Relaxed structures from a DFT study of ZnEt2 adsorbed on a free sheet of graphene

They can include metastable forms and reference structures, such as a clean host or a free molecule. Learned potentials proposed many of the starting structures, and made any amorphous part.

A slab (C54H10Zn), relaxed in r2SCAN+rVV10 with the first atom held:
65
Lattice="12.2736 0 0 -6.1368 10.6293 0 0 0 24" pbc="T T F"
C 0 0 5.001
C 2.455 0 5
C 4.909 0 5.009
C 7.364 0 5.005
C 9.819 0.001 5
C 0 1.417 4.994
C 2.455 1.417 4.997
C 4.909 1.417 5.008
C 7.364 1.417 5.002
C 9.818 1.418 4.992
C -1.228 2.126 4.991
C 1.228 2.126 4.993
C 3.682 2.126 5.003
C 6.137 2.126 5.007
C 8.591 2.126 4.993
C -1.228 3.544 4.992
C 1.227 3.543 4.997
C 3.682 3.543 5.005
C 6.137 3.543 5.007
C 8.591 3.543 4.994
C -2.455 4.252 4.994
C 0 4.252 4.999
C 2.455 4.252 5.003
C 4.909 4.252 5.01
C 7.364 4.252 5.003
C -2.455 5.669 5.002
C 0 5.669 5.006
C 2.455 5.669 5.009
C 4.909 5.669 5.012
C 7.364 5.669 5.008
C -3.682 6.378 5.007
C -1.228 6.378 5.006
C 1.227 6.378 5.009
C 3.682 6.378 5.012
C 6.137 6.378 5.012
C -3.682 7.795 5.009
C -1.227 7.795 5.01
C 1.227 7.795 5.011
C 3.682 7.795 5.013
C 6.137 7.795 5.012
C -4.91 8.504 5.009
C -2.455 8.504 5.009
C 0 8.504 5.011
C 2.455 8.504 5.011
C 4.909 8.504 5.012
C -4.909 9.921 5.002
C -2.455 9.921 5.007
C 0 9.921 5.01
C 2.454 9.921 5.005
C 4.909 9.921 5.006
H 1.389 0.48 7.589
H 8.865 0.609 7.616
H 2.191 2.926 7.614
H 9.673 3.051 7.575
C 1.221 1.143 8.444
H 7.759 1.699 8.44
Zn -0.607 1.768 8.387
H 3.299 1.844 8.445
C 9.838 2.394 8.436
C 8.775 1.29 8.466
C 2.282 2.25 8.468
H 1.331 0.507 9.33
H 9.728 3.037 9.317
H 8.851 0.679 9.369
H 2.203 2.865 9.367

A slab (C54H10Zn), relaxed in r2SCAN+rVV10 with the first atom held:
65
Lattice="12.2736 0 0 -6.1368 10.6293 0 0 0 24" pbc="T T F"
C 0 0 5.001
C 2.455 0 5.011
C 4.91 0 5.016
C 7.365 0 5.009
C 9.819 0 4.992
C 0 1.417 5.01
C 2.455 1.417 5.019
C 4.91 1.417 5.02
C 7.365 1.417 5.011
C 9.819 1.417 5
C -1.227 2.126 5.008
C 1.228 2.126 5.019
C 3.683 2.126 5.023
C 6.137 2.126 5.018
C 8.592 2.126 5.007
C -1.227 3.543 5.014
C 1.228 3.543 5.022
C 3.683 3.543 5.025
C 6.138 3.543 5.018
C 8.592 3.543 5.01
C -2.454 4.252 5.01
C 0 4.252 5.019
C 2.455 4.252 5.025
C 4.91 4.252 5.022
C 7.365 4.252 5.013
C -2.454 5.669 5.007
C 0 5.669 5.018
C 2.455 5.669 5.023
C 4.91 5.669 5.018
C 7.365 5.669 5.006
C -3.681 6.378 4.998
C -1.227 6.377 5.011
C 1.228 6.377 5.02
C 3.683 6.378 5.019
C 6.138 6.377 5.008
C -3.681 7.794 4.99
C -1.227 7.794 5.008
C 1.228 7.795 5.016
C 3.682 7.795 5.011
C 6.138 7.795 4.997
C -4.908 8.503 4.989
C -2.454 8.503 5
C 0 8.503 5.013
C 2.455 8.504 5.01
C 4.91 8.504 5
C -4.909 9.92 5
C -2.454 9.92 5.009
C 0.001 9.92 5.013
C 2.455 9.921 5.001
C 4.909 9.921 4.992
H 10.751 0.569 7.778
H 7.571 7.271 7.764
H -3.766 8.743 7.794
H 3.681 9.723 7.796
C -4.55 8.197 8.331
Zn 6.094 9.234 8.258
C 4.463 10.268 8.338
H 9.203 0.541 9.765
H -3.157 7.281 9.753
C -4.08 7.869 9.753
C 3.99 10.584 9.762
H 10.871 0.529 10.319
H 7.448 7.291 10.304
H -3.884 8.773 10.335
H 3.795 9.675 10.336

A slab (C54H10Zn), relaxed in r2SCAN+rVV10 with the first atom held:
65
Lattice="12.2736 0 0 -6.1368 10.6293 0 0 0 24" pbc="T T F"
C 0 0 5.001
C 2.455 0.001 5.014
C 4.909 0.001 5.038
C 7.364 0.001 5.036
C 9.818 0.001 5.012
C 0.001 1.418 4.998
C 2.455 1.418 5.008
C 4.909 1.418 5.035
C 7.364 1.418 5.03
C 9.818 1.417 5.004
C -1.228 2.126 5.007
C 1.228 2.127 5
C 3.682 2.126 5.026
C 6.136 2.126 5.037
C 8.591 2.126 5.017
C -1.228 3.544 5.026
C 1.227 3.543 5.02
C 3.682 3.543 5.036
C 6.137 3.543 5.041
C 8.591 3.543 5.029
C -2.455 4.252 5.035
C 0 4.252 5.033
C 2.454 4.252 5.035
C 4.909 4.252 5.044
C 7.364 4.252 5.041
C -2.455 5.669 5.047
C 0 5.669 5.048
C 2.455 5.669 5.047
C 4.909 5.669 5.048
C 7.364 5.669 5.046
C -3.682 6.378 5.046
C 3.682 6.378 5.048
C 6.136 6.378 5.046
C -3.682 7.795 5.041
C 3.682 7.795 5.043
C 6.137 7.795 5.037
C -4.91 8.504 5.03
C -2.455 8.504 5.043
C 2.454 8.504 5.043
C 4.909 8.504 5.032
C -4.909 9.921 5.013
C -2.455 9.921 5.033
C 0 9.921 5.044
C 2.454 9.921 5.031
C 4.909 9.921 5.014
C -1.228 6.378 5.051
C 1.227 6.378 5.051
C -1.228 7.795 5.051
C 1.227 7.795 5.051
C 0 8.504 5.05
H 9.354 0.862 7.828
H 1.687 0.957 7.78
H 9.332 2.607 7.79
H 1.665 2.701 7.815
Zn -0.627 1.782 8.27
C 1.305 1.814 8.347
C 9.716 1.751 8.357
C 1.873 1.792 9.771
H 2.967 1.806 9.773
H 8.059 1.761 9.79
C 9.153 1.775 9.783
H 1.564 0.9 10.319
H 9.464 2.669 10.329
H 9.487 0.914 10.366
H 1.542 2.654 10.354
